Relaxed structures from a DFT study of Hf in place of Al at the 180° domain wall on (21-30) in wurtzite AlN

They can include metastable forms and reference structures, such as a clean host or a free molecule. Learned potentials proposed many of the starting structures, and made any amorphous part.

The defect with the wall at one place (Al107HfN108, charge +1), relaxed in r2SCAN+rVV10:
216
Lattice="9.9454 0 0 0 8.2116 0 -0.0002 2.931 27.5021" pbc="T T T"
N 2.648 0.24 0.376
N 7.62 0.24 0.375
Al 4.562 0.251 0.38
Al 9.534 0.251 0.379
N 0.161 1.981 0.713
Al 2.075 1.969 0.715
N 5.133 1.982 0.714
Al 7.048 1.969 0.715
N 2.645 5.527 1.396
Al 4.564 5.529 1.401
N 7.617 5.527 1.396
Al 9.536 5.529 1.399
N 0.175 7.277 1.707
Al 2.06 7.271 1.697
N 5.147 7.277 1.709
Al 7.033 7.271 1.697
N 2.658 2.589 2.387
Al 4.548 2.587 2.378
N 7.631 2.589 2.387
Al 9.52 2.587 2.376
N 0.173 4.339 2.721
Al 2.063 4.345 2.713
N 5.145 4.34 2.725
Al 7.035 4.345 2.713
N 2.654 7.866 3.398
Al 4.55 7.867 3.397
N 7.626 7.865 3.398
Al 9.522 7.867 3.394
N 0.168 1.412 3.734
Al 2.065 1.41 3.731
N 5.14 1.413 3.738
Al 7.037 1.41 3.732
N 2.655 4.93 4.413
Al 4.55 4.93 4.41
N 7.626 4.93 4.414
Al 9.522 4.93 4.403
N 0.167 6.688 4.747
Al 2.066 6.689 4.74
Al 7.038 6.689 4.742
N 5.14 6.689 4.752
N 2.654 1.998 5.429
Al 4.55 1.998 5.421
N 7.626 1.998 5.43
Al 9.523 1.997 5.415
N 0.168 3.755 5.755
Al 2.065 3.757 5.753
N 5.14 3.756 5.767
Al 7.035 3.756 5.755
N 2.652 7.277 6.443
Al 4.549 7.277 6.435
N 7.625 7.276 6.445
Al 9.522 7.275 6.429
N 0.167 0.821 6.775
Al 2.064 0.823 6.769
N 5.138 0.824 6.785
Al 7.035 0.823 6.771
Al 4.549 4.345 7.447
Al 9.519 4.345 7.427
N 2.654 4.345 7.453
N 7.623 4.344 7.458
N 0.165 6.097 7.79
Al 2.064 6.101 7.782
N 5.137 6.103 7.799
Al 7.033 6.102 7.785
Al 9.52 1.407 8.45
N 2.648 1.411 8.476
Al 4.546 1.411 8.465
N 7.623 1.41 8.476
N 0.164 3.171 8.782
Al 2.062 3.172 8.788
N 5.137 3.171 8.813
Al 7.03 3.169 8.794
N 2.648 6.687 9.488
Al 4.546 6.69 9.479
N 7.622 6.687 9.493
Al 9.517 6.682 9.464
N 0.163 8.432 9.807
Al 2.062 8.443 9.811
N 5.134 8.449 9.832
Al 7.028 8.446 9.812
Al 9.511 3.773 10.434
N 2.652 3.769 10.491
Al 4.544 3.768 10.487
N 7.616 3.755 10.509
Al 2.061 5.523 10.835
N 5.135 5.52 10.849
Al 7.028 5.52 10.838
N 0.155 5.517 10.853
N 2.652 9.024 11.52
Al 4.545 9.024 11.517
N 7.614 9.041 11.524
Al 9.509 9.006 11.47
N 0.204 2.55 11.731
Al 2.109 2.574 11.809
Al 6.981 2.577 11.825
N 5.095 2.589 11.866
N 2.649 6.117 12.533
Al 4.543 6.114 12.529
N 7.617 6.1 12.548
Al 9.511 6.163 12.518
N 0.153 7.905 12.884
Al 2.058 7.872 12.878
N 5.135 7.866 12.888
Al 7.025 7.865 12.877
N 2.574 3.177 13.561
Al 4.514 3.172 13.565
N 7.538 3.169 13.56
Hf 9.581 3.173 13.568
N 5.101 4.932 13.902
Al 2.11 4.984 13.919
Al 6.982 4.96 13.914
N 0.21 5.076 13.932
N 2.656 8.429 14.583
Al 4.538 8.438 14.591
N 7.622 8.448 14.579
Al 9.507 8.406 14.618
Al 2.138 1.963 14.945
N 5.072 1.993 14.904
Al 6.982 1.961 14.909
N 0.2 1.903 15.006
N 2.652 5.538 15.6
N 7.614 5.525 15.576
Al 4.561 5.551 15.598
Al 9.525 5.577 15.635
Al 2.075 7.266 15.942
N 5.136 7.28 15.923
Al 7.042 7.262 15.929
N 0.158 7.28 15.957
N 2.203 2.591 16.699
Al 5.214 2.599 16.701
N 7.133 2.574 16.664
Al 0.299 2.588 16.76
Al 2.761 4.327 17.042
N 4.672 4.337 17.018
Al 7.707 4.302 17.024
N 9.633 4.317 17.011
Al 0.265 7.881 17.739
N 2.183 7.877 17.706
Al 5.236 7.873 17.719
N 7.157 7.868 17.694
Al 2.775 9.614 18.038
N 4.655 9.621 18.021
Al 7.731 9.615 18.015
N 9.619 9.623 18.042
Al 0.274 4.934 18.703
N 2.163 4.937 18.694
Al 5.253 4.935 18.701
N 7.143 4.931 18.686
Al 2.762 6.692 19.04
N 4.653 6.686 19.03
Al 7.733 6.689 19.034
N 9.624 6.684 19.035
Al 0.273 10.213 19.741
N 2.169 10.212 19.713
Al 5.249 10.214 19.725
N 7.143 10.21 19.702
N 4.655 3.76 20.041
N 9.628 3.76 20.045
Al 2.759 3.759 20.058
Al 7.731 3.755 20.053
Al 0.272 7.274 20.739
N 2.168 7.276 20.723
Al 5.245 7.276 20.734
N 7.141 7.274 20.718
Al 2.757 9.035 21.072
N 4.655 9.034 21.059
Al 7.728 9.034 21.066
N 9.626 9.031 21.066
Al 0.27 4.345 21.747
N 2.167 4.345 21.737
Al 5.243 4.344 21.744
N 7.14 4.344 21.733
Al 2.757 6.103 22.083
N 4.654 6.101 22.073
Al 7.729 6.102 22.08
N 9.625 6.1 22.076
Al 0.269 9.621 22.765
N 2.167 9.623 22.755
Al 5.242 9.622 22.761
N 7.14 9.622 22.751
Al 2.757 3.17 23.092
N 4.653 3.17 23.086
Al 7.73 3.17 23.09
N 9.626 3.169 23.087
Al 0.27 6.689 23.772
N 2.167 6.687 23.767
Al 5.243 6.689 23.77
N 7.139 6.687 23.765
Al 2.758 8.444 24.106
N 4.654 8.445 24.105
Al 7.73 8.444 24.104
N 9.626 8.445 24.107
Al 0.272 3.755 24.788
N 2.162 3.76 24.777
Al 5.245 3.755 24.787
N 7.135 3.76 24.776
Al 2.76 5.512 25.124
N 4.649 5.51 25.115
Al 7.732 5.512 25.123
N 9.622 5.509 25.116
Al 0.275 9.04 25.805
N 2.16 9.034 25.794
Al 5.247 9.04 25.804
N 7.133 9.034 25.793
Al 2.744 10.783 26.1
N 4.664 10.785 26.106
Al 7.716 10.782 26.099
N 9.636 10.784 26.105
Al 0.26 6.13 26.786
N 2.174 6.118 26.789
Al 5.232 6.13 26.787
N 7.147 6.117 26.788
Al 2.746 7.848 27.122
Al 7.718 7.848 27.121
N 4.66 7.859 27.127
N 9.632 7.859 27.126

The defect with the wall at one place (Al107HfN108, charge +1), relaxed in r2SCAN+rVV10:
216
Lattice="9.9454 0 0 0 8.2116 0 -0.0002 2.931 27.5021" pbc="T T T"
N 2.648 0.24 0.375
N 7.62 0.24 0.376
Al 4.562 0.251 0.38
Al 9.534 0.251 0.379
N 0.161 1.981 0.712
Al 2.075 1.97 0.714
N 5.133 1.982 0.714
Al 7.048 1.97 0.715
N 2.645 5.527 1.396
Al 4.564 5.529 1.401
N 7.617 5.527 1.396
Al 9.536 5.529 1.399
N 0.175 7.277 1.708
Al 2.061 7.271 1.697
N 5.148 7.277 1.709
Al 7.033 7.271 1.698
N 2.659 2.59 2.386
Al 4.548 2.588 2.378
N 7.631 2.59 2.387
Al 9.521 2.587 2.375
N 0.173 4.34 2.721
Al 2.064 4.345 2.712
N 5.146 4.34 2.725
Al 7.036 4.345 2.714
N 2.654 7.866 3.397
Al 4.55 7.868 3.397
N 7.627 7.866 3.398
Al 9.523 7.867 3.395
N 0.169 1.412 3.734
Al 2.065 1.411 3.731
N 5.141 1.413 3.738
Al 7.038 1.411 3.732
N 2.655 4.931 4.413
Al 4.551 4.931 4.41
N 7.627 4.931 4.415
Al 9.523 4.931 4.403
N 0.168 6.688 4.747
Al 2.067 6.69 4.74
Al 7.039 6.69 4.742
N 5.141 6.69 4.752
N 2.654 1.999 5.429
Al 4.551 1.999 5.421
N 7.627 1.999 5.43
Al 9.524 1.998 5.415
N 0.169 3.755 5.755
Al 2.066 3.758 5.753
N 5.14 3.757 5.768
Al 7.036 3.757 5.756
N 2.653 7.277 6.443
Al 4.55 7.278 6.435
N 7.626 7.277 6.445
Al 9.523 7.276 6.429
N 0.167 0.822 6.774
Al 2.064 0.824 6.769
N 5.139 0.825 6.784
Al 7.035 0.824 6.771
Al 4.55 4.346 7.447
Al 9.519 4.346 7.426
N 2.654 4.346 7.453
N 7.624 4.345 7.459
N 0.166 6.098 7.79
Al 2.064 6.102 7.782
N 5.138 6.104 7.799
Al 7.033 6.103 7.786
Al 9.521 1.409 8.449
N 2.649 1.413 8.475
Al 4.547 1.412 8.464
N 7.624 1.412 8.476
N 0.165 3.173 8.782
Al 2.063 3.174 8.789
N 5.137 3.172 8.814
Al 7.031 3.17 8.795
N 2.649 6.688 9.488
Al 4.547 6.691 9.479
N 7.623 6.688 9.493
Al 9.518 6.683 9.464
N 0.164 8.434 9.806
Al 2.063 8.444 9.809
Al 7.029 8.447 9.812
N 5.135 8.45 9.83
Al 9.51 3.776 10.433
N 2.653 3.771 10.491
Al 4.545 3.769 10.488
N 7.617 3.757 10.511
Al 2.061 5.524 10.836
Al 7.029 5.522 10.839
N 0.156 5.52 10.854
N 5.135 5.522 10.851
N 2.654 9.025 11.516
Al 4.545 9.024 11.514
N 7.615 9.043 11.522
Al 9.509 9.007 11.467
N 0.205 2.551 11.729
Al 2.111 2.574 11.809
Al 6.984 2.578 11.83
N 5.096 2.588 11.866
N 2.649 6.119 12.535
Al 4.544 6.114 12.533
Al 9.512 6.164 12.522
N 7.617 6.106 12.551
N 0.155 7.91 12.883
Al 2.06 7.876 12.877
N 5.136 7.869 12.885
Al 7.026 7.873 12.879
N 2.567 3.168 13.564
Al 4.518 3.171 13.563
N 7.543 3.168 13.562
Hf 9.588 3.17 13.565
N 5.095 4.934 13.906
Al 2.111 4.981 13.914
Al 6.983 4.96 13.907
N 0.203 5.074 13.934
N 2.656 8.434 14.58
Al 4.544 8.433 14.587
Al 9.511 8.4 14.617
N 7.623 8.454 14.581
N 5.104 1.994 14.921
N 0.214 1.907 15.039
Al 2.11 1.964 14.974
Al 6.985 1.975 14.957
N 2.662 5.52 15.617
Al 4.544 5.526 15.629
N 7.625 5.51 15.594
Al 9.506 5.553 15.668
Al 2.077 7.267 15.932
N 5.13 7.27 15.916
Al 7.041 7.265 15.92
N 0.155 7.27 15.952
N 2.655 2.603 16.618
Al 4.562 2.614 16.619
N 7.619 2.59 16.598
Al 9.532 2.598 16.676
N 0.159 4.335 16.939
N 5.138 4.343 16.939
Al 7.045 4.326 16.945
Al 2.079 4.332 16.951
Al 0.266 7.882 17.731
N 2.179 7.87 17.698
Al 5.233 7.872 17.709
N 7.148 7.856 17.689
N 4.672 9.607 18.034
Al 2.758 9.595 18.059
Al 7.706 9.584 18.057
N 9.621 9.6 18.07
Al 0.262 4.941 18.742
N 2.178 4.939 18.714
Al 5.235 4.941 18.733
N 7.157 4.934 18.71
Al 2.764 6.684 19.034
N 4.649 6.688 19.027
Al 7.735 6.681 19.031
N 9.622 6.687 19.034
Al 0.275 10.21 19.734
N 2.165 10.214 19.713
Al 5.247 10.211 19.718
N 7.134 10.212 19.712
N 4.65 3.753 20.043
Al 7.732 3.756 20.05
N 9.623 3.752 20.048
Al 2.76 3.759 20.05
Al 0.272 7.278 20.739
N 2.168 7.278 20.719
Al 5.245 7.279 20.732
N 7.141 7.277 20.716
Al 2.757 9.034 21.074
N 4.653 9.036 21.06
Al 7.729 9.033 21.073
N 9.626 9.034 21.069
N 2.167 4.343 21.735
Al 5.243 4.342 21.746
N 7.139 4.342 21.734
Al 0.271 4.342 21.75
Al 2.755 6.102 22.079
N 4.653 6.101 22.07
Al 7.727 6.101 22.078
N 9.625 6.1 22.073
Al 0.269 9.621 22.767
N 2.167 9.623 22.755
Al 5.241 9.621 22.761
N 7.138 9.622 22.754
Al 2.757 3.17 23.092
N 4.652 3.17 23.087
Al 7.729 3.17 23.091
N 9.625 3.169 23.089
Al 0.269 6.688 23.77
N 2.167 6.686 23.764
Al 5.242 6.688 23.768
N 7.139 6.686 23.763
Al 2.758 8.443 24.106
N 4.653 8.445 24.105
Al 7.73 8.443 24.106
N 9.625 8.444 24.108
Al 0.271 3.755 24.789
N 2.162 3.76 24.777
Al 5.244 3.755 24.787
N 7.134 3.76 24.777
Al 2.759 5.512 25.123
N 4.649 5.51 25.114
Al 7.732 5.512 25.123
N 9.621 5.51 25.115
Al 0.275 9.039 25.805
N 2.16 9.034 25.794
Al 5.247 9.039 25.804
N 7.132 9.034 25.794
Al 2.744 10.782 26.1
N 4.663 10.784 26.106
Al 7.716 10.782 26.1
N 9.635 10.784 26.106
Al 0.26 6.13 26.786
N 2.174 6.118 26.788
Al 5.232 6.13 26.786
N 7.147 6.117 26.788
Al 2.746 7.848 27.122
Al 7.718 7.848 27.122
N 4.66 7.859 27.127
N 9.632 7.858 27.127
